Relaxed structures: P4/mmm K2PdCl4(001) on Fm-3m KCl(100)

2 cells of K2PdCl4(001) on 5 of KCl(100), with [1-10] along [01-3]; the film is strained by −0.4% and −0.4% in the plane and +0.4% along its normal. The learned potential PET-MAD placed the film on the substrate, for up to three pairs of terminations. DFT then relaxed up to 6 Å on each side of the interface, with the rest of the substrate held and the rest of the film rigid, and the same atoms of each slab alone.

The interface (70 Cl, 50 K and 10 Pd atoms), relaxed in r2SCAN+rVV10:
130
Lattice="4.4126 8.8252 0 -8.8252 4.4126 0 0 0 50.4" pbc="T T F"
Cl -0.002 0.002 6.527
Cl -4.415 4.414 6.527
Cl -0.002 4.414 6.527
Cl -4.415 8.827 6.527
Cl -0.002 8.827 6.527
K -2.207 2.208 6.553
K -6.62 6.621 6.553
K -2.207 6.621 6.553
K 2.205 6.621 6.553
K -2.207 11.033 6.553
Cl -2.204 2.209 9.645
K -8.818 4.418 9.645
K -4.405 4.418 9.645
K 0.007 4.418 9.645
Cl -6.617 6.622 9.645
Cl -2.204 6.622 9.645
Cl 2.209 6.622 9.645
K -4.405 8.83 9.645
K 0.007 8.83 9.645
Cl -2.204 11.035 9.645
Cl 0 0 12.769
K -2.206 2.206 12.769
Cl -4.413 4.413 12.769
Cl 0 4.413 12.769
K -6.619 6.619 12.769
K -2.206 6.619 12.769
K 2.206 6.619 12.769
Cl -4.413 8.825 12.769
Cl 0 8.825 12.769
K -2.206 11.031 12.769
K 0 0 15.889
Cl -2.206 2.206 15.889
K -4.413 4.413 15.889
K 0 4.413 15.889
Cl -6.619 6.619 15.889
Cl -2.206 6.619 15.889
Cl 2.206 6.619 15.889
K -4.413 8.825 15.889
K 0 8.825 15.889
Cl -2.206 11.031 15.889
K -6.615 6.614 18.92
K -2.251 2.187 19.032
Cl -8.808 4.416 18.999
Cl -4.417 4.421 19.011
Cl 0.012 4.395 19.009
K -2.156 6.627 19.032
K 2.194 6.661 19.029
Cl -4.422 8.813 18.999
Cl 0.002 8.82 18.985
K -2.186 10.982 19.027
K -0.042 0.205 22.009
K -4.62 4.346 22.037
K 0.232 4.464 22.03
Cl -6.608 6.609 21.991
K -4.346 8.598 22.008
Cl -2.24 2.322 22.205
Cl -2.151 6.478 22.207
Cl 2.358 6.652 22.204
Cl -2.327 10.975 22.196
K 0.02 8.813 23.586
K -2.182 4.395 24.422
K -4.386 11.015 24.422
Cl 0.14 3.459 26.025
Cl -4.493 5.331 26.035
Cl -0.904 6.595 26.043
Cl -3.447 2.195 26.055
Pd -5.504 3.255 26.075
Cl -7.557 4.32 26.075
Pd 1.152 5.534 26.07
Cl 2.15 7.627 26.086
Cl -5.621 8.88 26.075
Cl -2.09 9.986 26.083
K -6.591 6.601 27.988
K -2.174 4.393 28.083
K 0.03 8.803 28.072
K -4.382 11.011 28.105
Cl -3.397 2.285 30.087
Pd -5.486 3.29 30.084
Cl 0.13 3.407 30.085
Cl -7.575 4.295 30.085
Cl -4.48 5.379 30.083
Pd 1.133 5.496 30.084
Cl -0.956 6.501 30.085
Cl 2.139 7.585 30.083
Cl -5.604 8.903 30.087
Cl -2.076 10.026 30.085
K -2.177 4.395 32.099
K -6.588 6.597 32.1
K 0.03 8.804 32.1
K -4.383 11.014 32.099
Cl -3.397 2.285 34.115
Pd -5.486 3.29 34.112
Cl 0.13 3.407 34.112
Cl -7.575 4.295 34.112
Cl -4.48 5.379 34.111
Pd 1.133 5.496 34.112
Cl -0.956 6.501 34.112
Cl 2.139 7.585 34.111
Cl -5.604 8.903 34.115
Cl -2.076 10.026 34.112
K -2.177 4.395 36.127
K -6.588 6.597 36.127
K 0.03 8.804 36.127
K -4.383 11.014 36.127
Cl -3.397 2.285 38.142
Pd -5.486 3.29 38.139
Cl 0.13 3.407 38.14
Cl -7.575 4.295 38.139
Cl -4.48 5.379 38.138
Pd 1.133 5.496 38.139
Cl -0.956 6.501 38.139
Cl 2.139 7.585 38.138
Cl -5.604 8.903 38.142
Cl -2.076 10.026 38.14
K -6.583 6.601 40.117
K 0.036 8.807 40.117
K -2.175 4.392 40.218
K -4.381 11.011 40.218
Pd -5.485 3.288 42.147
Pd 1.133 5.494 42.147
Cl -3.405 2.267 42.204
Cl 0.106 3.416 42.18
Cl -7.566 4.314 42.189
Cl -4.449 5.361 42.187
Cl -0.947 6.52 42.189
Cl 2.17 7.567 42.187
Cl -5.611 8.885 42.204
Cl -2.1 10.035 42.18
K -6.587 6.596 43.902
K 0.032 8.802 43.902

The strained slab of P4/mmm K2PdCl4(001) alone (40 Cl, 20 K and 10 Pd atoms), relaxed in r2SCAN+rVV10:
70
Lattice="4.4126 8.8252 0 -8.8252 4.4126 0 0 0 33.6" pbc="T T F"
K -2.172 4.375 7.054
K -4.376 10.994 7.054
Cl -3.417 2.24 8.74
Cl 0.107 3.415 8.737
Cl -7.549 4.32 8.725
Cl -4.454 5.352 8.726
Cl -0.93 6.526 8.723
Cl 2.165 7.558 8.724
Cl -5.623 8.859 8.738
Cl -2.1 10.034 8.739
Pd -5.483 3.28 8.759
Pd 1.136 5.487 8.757
K -6.585 6.587 10.693
K 0.034 8.792 10.693
K -2.173 4.386 10.798
K -4.381 11.005 10.799
Cl -3.393 2.276 12.771
Pd -5.481 3.281 12.767
Cl 0.135 3.398 12.768
Cl -7.571 4.286 12.768
Cl -4.476 5.37 12.766
Pd 1.137 5.487 12.767
Cl -0.952 6.492 12.768
Cl 2.143 7.576 12.766
Cl -5.599 8.895 12.771
Cl -2.071 10.017 12.768
K -2.172 4.386 14.782
K -6.584 6.588 14.783
K 0.035 8.795 14.783
K -4.378 11.005 14.782
Cl -3.393 2.276 16.798
Pd -5.481 3.281 16.795
Cl 0.135 3.398 16.795
Cl -7.571 4.286 16.795
Cl -4.476 5.37 16.794
Pd 1.137 5.487 16.795
Cl -0.952 6.492 16.795
Cl 2.143 7.576 16.794
Cl -5.599 8.895 16.798
Cl -2.071 10.017 16.795
K -2.172 4.386 18.81
K -6.584 6.588 18.811
K 0.035 8.795 18.811
K -4.378 11.005 18.81
Cl -3.393 2.276 20.825
Pd -5.481 3.281 20.822
Cl 0.135 3.398 20.823
Cl -7.571 4.286 20.823
Cl -4.476 5.37 20.821
Pd 1.137 5.487 20.822
Cl -0.952 6.492 20.823
Cl 2.143 7.576 20.821
Cl -5.599 8.895 20.825
Cl -2.071 10.017 20.823
K -6.578 6.592 22.8
K 0.04 8.798 22.8
K -2.171 4.383 22.901
K -4.377 11.002 22.901
Pd -5.481 3.279 24.83
Pd 1.138 5.485 24.83
Cl -3.4 2.258 24.887
Cl 0.11 3.407 24.863
Cl -7.561 4.305 24.872
Cl -4.444 5.352 24.87
Cl -0.942 6.511 24.872
Cl 2.175 7.559 24.87
Cl -5.607 8.877 24.887
Cl -2.096 10.026 24.863
K -6.582 6.587 26.585
K 0.036 8.793 26.585
